Relaxed surfaces of Sn3Ti4C4Ta2 (P-6m2)

Miller indices refer to the conventional cell with roughly a = 3.2 Å, c = 21.6 Å. A slab's termination, or an adsorbate's site, needn't be the most stable one. Unless it was free, the lattice is the bulk crystal's, which may come from another functional.

A (10-10) slab (16 C, 12 Sn, 8 Ta and 16 Ti atoms), relaxed in r2SCAN with the first 26 atoms held:
52
Lattice="3.1765 0 0 0 21.5195 0 0 0 28.6545" pbc="T T F"
C 1.588 3.376 12.035
Ti 1.588 7.063 12.035
Ti 1.588 14.457 12.035
C 1.588 18.144 12.035
Sn 0 0 12.952
Ta 0 4.685 12.952
Sn 0 9.318 12.952
Sn 0 12.202 12.952
Ta 0 16.834 12.952
Ti 1.588 2.316 13.869
C 1.588 5.995 13.869
C 1.588 15.525 13.869
Ti 1.588 19.203 13.869
C 0 3.376 14.786
Ti 0 7.063 14.786
Ti 0 14.457 14.786
C 0 18.144 14.786
Sn 1.588 0 15.703
Ta 1.588 4.685 15.703
Sn 1.588 9.318 15.703
Sn 1.588 12.202 15.703
Ta 1.588 16.834 15.703
Ti 0 2.316 16.62
C 0 5.995 16.62
C 0 15.525 16.62
Ti 0 19.203 16.62
Sn 0 0 7.366
Ti 1.588 2.319 8.588
Ti 1.588 19.201 8.588
C 0 3.486 9.278
C 0 18.034 9.278
Sn 1.588 0 10.154
Ta 1.588 4.636 10.336
Ta 1.588 16.883 10.336
C 0 6.041 11.111
C 0 15.479 11.111
Ti 0 2.277 11.158
Ti 0 19.242 11.158
C 1.588 3.338 17.548
Ti 1.588 7.11 17.493
Ti 1.588 14.409 17.493
C 1.588 18.181 17.548
Ta 0 4.745 18.319
Ta 0 16.774 18.319
Sn 0 9.346 18.542
Sn 0 12.174 18.542
C 1.588 5.908 19.383
C 1.588 15.612 19.383
Ti 0 7.056 20.109
Ti 0 14.464 20.109
Sn 1.588 9.237 21.405
Sn 1.588 12.283 21.405

A (10-11) slab (16 C, 12 Sn, 8 Ta and 16 Ti atoms), relaxed in r2SCAN with the first 25 atoms held:
52
Lattice="3.1765 0 0 1.5882 21.6946 0 0 0 28.5295" pbc="T T F"
Sn 1.588 11.754 11.726
C 3.176 5.481 11.848
Ta 1.588 16.35 12.313
C 1.588 2.767 12.426
Ti 1.588 6.424 12.893
Sn 1.588 20.997 12.907
C 3.176 14.934 13.057
Ta 3.176 3.95 13.501
Ti 3.176 18.583 13.523
Ti 1.588 13.759 13.831
Ti 1.588 1.484 14.111
Sn 3.176 8.545 14.089
C 1.588 17.416 14.298
Sn 3.176 11.405 14.455
C 1.588 5.133 14.577
Ta 3.176 16.001 15.042
C 3.176 2.418 15.155
Ti 3.176 6.076 15.622
Sn 3.176 20.648 15.636
C 1.588 14.585 15.785
Ta 1.588 3.601 16.23
Ti 1.588 18.234 16.252
Ti 3.176 13.41 16.56
Ti 3.176 1.135 16.839
Sn 1.588 8.196 16.818
Sn 3.176 0.02 7.363
Ti 3.176 19.266 8.285
C 1.588 18.026 8.818
Ti 1.588 2.151 8.87
C 3.176 3.215 9.7
Ta 3.176 16.755 9.719
Sn 3.176 21.351 10.136
C 1.588 15.268 10.302
Ta 1.588 4.224 10.904
Ti 1.588 18.964 10.852
Ti 3.176 14.166 11.093
Sn 1.588 8.91 11.163
Ti 3.176 1.78 11.422
C 3.176 17.752 11.586
C 3.176 17.121 17.042
C 3.176 4.787 17.289
Sn 1.588 11.027 17.3
Ta 1.588 15.642 17.629
C 1.588 2.013 17.871
Ti 1.588 5.791 18.338
C 3.176 14.376 18.557
Ta 3.176 3.298 18.787
Ti 1.588 13.155 19.133
C 1.588 4.291 20.008
Sn 3.176 7.911 20.014
Sn 3.176 10.892 20.16
Ti 3.176 5.304 20.801

A (20-23) slab (32 C, 24 Sn, 16 Ta and 32 Ti atoms), relaxed in r2SCAN with the first 58 atoms held:
104
Lattice="3.1765 0 0 1.5882 43.823 0 0 0 29.3693" pbc="T T F"
Ti 1.588 6.073 11.946
Sn 3.176 30.286 11.92
Ta 1.588 16.015 11.985
Ti 1.588 35.505 11.988
Ti 3.176 40.339 11.981
C 1.588 26.849 12.195
Ta 3.176 3.565 12.399
Sn 3.176 33.118 12.463
C 3.176 14.556 12.639
C 3.176 24.105 12.603
C 1.588 39.126 12.682
Ti 1.588 1.066 12.853
Sn 1.588 20.616 12.867
Sn 3.176 8.115 13.271
Ti 1.588 13.335 13.338
Ti 3.176 18.169 13.332
Ti 3.176 27.726 13.297
Ta 3.176 37.668 13.336
C 1.588 4.679 13.546
Ta 1.588 25.218 13.75
Sn 3.176 10.947 13.814
C 3.176 1.934 13.953
C 1.588 16.956 14.033
C 1.588 36.209 13.99
Ti 3.176 22.719 14.204
Sn 3.176 42.269 14.218
Ti 3.176 5.555 14.648
Sn 1.588 29.768 14.622
Ta 3.176 15.497 14.687
Ti 3.176 34.987 14.689
Ti 1.588 39.821 14.683
C 3.176 26.331 14.897
Ta 1.588 3.047 15.101
Sn 1.588 32.6 15.165
C 1.588 14.038 15.341
C 1.588 23.587 15.304
C 3.176 38.608 15.384
Ti 3.176 0.548 15.555
Sn 3.176 20.098 15.569
Sn 1.588 7.597 15.973
Ti 3.176 12.817 16.04
Ti 1.588 17.651 16.033
Ti 1.588 27.208 15.999
Ta 1.588 37.15 16.038
C 3.176 4.161 16.248
Sn 1.588 10.429 16.516
Ta 3.176 24.7 16.451
C 1.588 1.416 16.655
C 3.176 16.437 16.734
C 3.176 35.691 16.692
Ti 1.588 22.201 16.906
Sn 1.588 41.751 16.92
Ti 1.588 5.037 17.349
Sn 3.176 29.25 17.324
Ta 1.588 14.979 17.388
Ti 1.588 34.469 17.391
Ti 3.176 39.303 17.384
C 1.588 25.813 17.599
Ti 1.588 2.062 7.81
Sn 3.176 43.169 8.39
C 3.176 3.094 8.595
Ti 3.176 23.707 9.134
Ti 1.588 40.764 9.483
Sn 3.176 21.015 9.776
Ta 1.588 4.025 9.863
C 1.588 24.718 9.931
C 3.176 39.494 9.923
Ti 3.176 1.521 10.17
Ti 1.588 18.645 10.839
Ta 1.588 38.185 10.769
C 3.176 5.251 10.858
C 3.176 17.347 11.217
Ta 3.176 25.663 11.204
C 1.588 2.455 11.281
C 3.176 36.667 11.274
Sn 1.588 42.806 11.418
Ti 1.588 23.146 11.523
Ta 3.176 2.594 17.679
C 3.176 13.519 18.03
C 3.176 23.046 17.983
Sn 3.176 32.044 17.98
C 1.588 38.14 18.108
Sn 1.588 19.585 18.442
Ta 3.176 36.629 18.598
Ti 1.588 12.251 18.681
Ti 3.176 17.078 18.748
Ti 3.176 26.755 18.697
Sn 3.176 7.064 18.762
C 1.588 3.525 18.967
Ta 1.588 24.231 18.986
Sn 3.176 9.849 19.294
C 1.588 35.305 19.444
C 1.588 15.907 19.468
Ti 3.176 4.511 19.893
Ti 3.176 34.051 19.946
Ta 3.176 14.39 19.95
C 3.176 25.157 20.269
Sn 1.588 28.768 20.497
C 1.588 13.045 20.773
Sn 1.588 31.735 20.831
Ti 1.588 26.115 21.125
Ti 3.176 11.787 21.27
Sn 1.588 6.417 21.556
Sn 1.588 9.404 22.128

A (20-21) slab (32 C, 24 Sn, 16 Ta and 32 Ti atoms), relaxed in r2SCAN with the first 52 atoms held:
104
Lattice="3.1765 0 0 1.5882 43.1268 0 0 0 28.9433" pbc="T T F"
C 3.176 27.224 11.803
Ti 1.588 14.135 11.885
Sn 1.588 42.776 11.878
C 1.588 17.814 12.12
Ta 3.176 4.325 12.177
C 3.176 36.735 12.41
Sn 3.176 8.948 12.472
C 1.588 24.552 12.551
Ti 3.176 40.406 12.645
Sn 3.176 11.826 12.656
Ti 1.588 28.232 12.786
Ti 1.588 1.902 12.941
Ta 3.176 16.449 12.952
C 1.588 5.573 13.175
Sn 3.176 21.125 13.25
Ti 1.588 35.61 13.257
Ta 3.176 25.8 13.549
C 1.588 39.29 13.493
C 1.588 15.084 13.783
Sn 3.176 30.424 13.845
C 3.176 2.901 13.923
Ti 1.588 18.754 14.018
Sn 3.176 33.301 14.029
Ti 3.176 6.581 14.158
Ti 1.588 23.378 14.313
Ta 3.176 37.925 14.324
C 1.588 27.049 14.548
Ti 3.176 13.959 14.63
Sn 3.176 42.6 14.623
Ta 1.588 4.149 14.922
C 3.176 17.639 14.865
Sn 1.588 8.773 15.217
C 1.588 36.559 15.156
C 3.176 24.377 15.296
Sn 1.588 11.65 15.401
Ti 1.588 40.23 15.39
Ti 3.176 28.056 15.531
Ti 3.176 1.727 15.686
Ta 1.588 16.274 15.697
C 3.176 5.398 15.92
Sn 1.588 20.949 15.996
Ti 3.176 35.435 16.003
C 3.176 39.114 16.238
Ta 1.588 25.625 16.295
C 3.176 14.908 16.528
Sn 1.588 30.248 16.59
C 1.588 2.726 16.669
Ti 3.176 18.579 16.763
Sn 1.588 33.126 16.774
Ti 1.588 6.405 16.904
Ti 3.176 23.203 17.059
Ta 1.588 37.749 17.069
Sn 3.176 21.477 7.677
Ti 1.588 2.234 7.815
C 3.176 3.35 8.468
Ti 1.588 19.087 8.749
Sn 3.176 42.764 8.779
Ti 1.588 23.709 9.04
C 3.176 17.877 9.361
Ta 1.588 4.438 9.6
C 3.176 24.825 9.801
Ti 1.588 40.541 10.13
Ti 3.176 1.994 10.236
Ta 1.588 16.663 10.344
C 3.176 5.781 10.43
Sn 1.588 21.3 10.46
C 3.176 39.329 10.704
Ta 1.588 25.912 10.938
Sn 1.588 30.598 10.929
C 3.176 15.212 11.028
Sn 1.588 33.493 11.123
C 1.588 3.073 11.209
Ti 3.176 18.964 11.315
Ti 1.588 6.725 11.407
Ti 3.176 23.503 11.609
Ta 1.588 38.126 11.711
Ti 1.588 13.738 17.329
C 3.176 26.866 17.273
Ta 3.176 4.023 17.537
Sn 1.588 42.483 17.517
C 1.588 17.5 17.624
C 3.176 36.393 17.883
Sn 3.176 8.599 18.049
C 1.588 24.132 18.032
Ti 3.176 40.053 18.118
Sn 3.176 11.431 18.238
Ta 3.176 16.046 18.304
Ti 1.588 27.91 18.258
C 1.588 5.108 18.698
Ti 1.588 35.232 18.724
Ta 3.176 25.461 18.863
C 1.588 39.001 18.975
C 1.588 14.817 19.292
Ti 3.176 6.205 19.491
Ta 3.176 37.584 19.637
Sn 3.176 30.042 19.751
Ti 3.176 13.624 19.94
Sn 3.176 32.929 19.941
C 1.588 26.511 20.023
C 1.588 36.392 20.656
Ti 3.176 27.54 20.785
Sn 1.588 8.314 20.9
Sn 1.588 11.357 21.096
Ti 3.176 35.277 21.284

A (10-12) slab (16 C, 12 Sn, 8 Ta and 16 Ti atoms), relaxed in r2SCAN with the first 21 atoms held:
52
Lattice="3.1765 0 0 0 22.2116 0 0 0 27.6247" pbc="T T F"
Ti 1.588 18.377 11.633
Sn 1.588 11.14 11.675
Ti 1.588 5.707 12.179
C 0 17.124 12.259
Ta 0 3.176 12.479
Ti 1.588 0.654 12.78
Ta 1.588 15.628 12.823
C 0 14.132 13.387
Sn 0 7.665 13.626
C 1.588 4.218 13.691
C 0 1.454 13.931
Ti 1.588 12.87 14.011
Sn 1.588 20.167 13.983
Sn 0 10.459 14.34
Ti 0 17.696 14.298
Ti 0 5.026 14.844
C 1.588 16.443 14.924
Ta 1.588 2.495 15.144
Ti 0 22.185 15.446
Ta 0 14.947 15.488
C 1.588 13.451 16.052
Ti 1.588 1.968 7.797
Sn 1.588 21.436 8.231
C 0 2.937 8.648
Ti 0 18.975 9.163
C 1.588 17.683 9.52
Ta 1.588 3.788 9.981
Ti 0 1.27 10.133
Ta 0 16.326 10.284
C 1.588 14.786 10.695
Sn 1.588 8.384 10.783
C 0 4.927 11.047
Sn 0 20.874 11.232
C 1.588 2.135 11.297
Ti 0 13.606 11.348
C 0 3.536 16.345
Sn 1.588 6.95 16.452
C 1.588 0.746 16.568
Ti 0 12.148 16.626
Sn 0 19.494 16.81
Ti 1.588 16.98 16.959
Sn 1.588 9.716 17.123
Ti 1.588 4.378 17.528
Ta 0 1.862 17.641
C 0 15.771 17.611
Ta 1.588 14.234 18.006
C 0 12.855 18.75
C 1.588 2.686 18.991
Ti 1.588 11.582 19.193
Sn 0 6.282 19.491
Ti 0 3.588 19.906
Sn 0 9.241 19.973

A (10-13) slab (16 C, 12 Sn, 8 Ta and 16 Ti atoms), relaxed in r2SCAN with the first 23 atoms held:
52
Lattice="3.1765 0 0 1.5882 23.0476 0 0 0 27.7297" pbc="T T F"
Sn 1.588 7.715 11.669
Ta 3.176 15.718 11.792
C 1.588 14.167 12.179
Ta 3.176 2.404 12.579
Ti 1.588 4.953 12.574
Ti 3.176 22.912 12.587
Sn 1.588 10.407 12.702
Ti 3.176 12.841 12.653
Ti 1.588 17.601 13.497
Sn 3.176 20.093 13.47
C 3.176 0.525 13.822
C 1.588 3.299 13.904
C 3.176 16.284 13.973
Sn 3.176 6.73 14.238
Ta 1.588 14.733 14.361
C 3.176 13.182 14.748
Ta 1.588 1.419 15.147
Ti 3.176 3.968 15.143
Ti 1.588 11.856 15.222
Ti 1.588 21.927 15.155
Sn 3.176 9.422 15.27
Sn 1.588 19.108 16.038
Ti 3.176 16.616 16.065
Ti 1.588 1.755 7.782
Sn 3.176 22.032 7.892
Ti 1.588 19.497 8.557
C 3.176 2.615 8.744
C 3.176 18.18 8.777
Ta 1.588 16.736 9.368
C 3.176 15.163 9.585
Ti 3.176 0.79 10.026
Sn 3.176 11.347 9.992
Ti 1.588 13.899 10.098
Ta 1.588 3.304 10.168
Sn 1.588 21.13 10.821
Ti 3.176 18.621 10.974
C 1.588 1.508 11.282
C 3.176 4.307 11.362
C 1.588 17.267 11.417
C 3.176 2.311 16.443
C 3.176 22.547 16.354
C 1.588 15.345 16.572
Ta 3.176 13.773 16.791
Sn 1.588 5.781 17.15
C 1.588 12.324 17.387
Ta 3.176 0.479 17.544
Ti 1.588 2.958 17.716
Ti 3.176 11.002 17.652
Sn 1.588 8.588 18.057
C 1.588 1.12 18.976
Sn 3.176 4.742 19.749
Ti 3.176 1.95 19.941
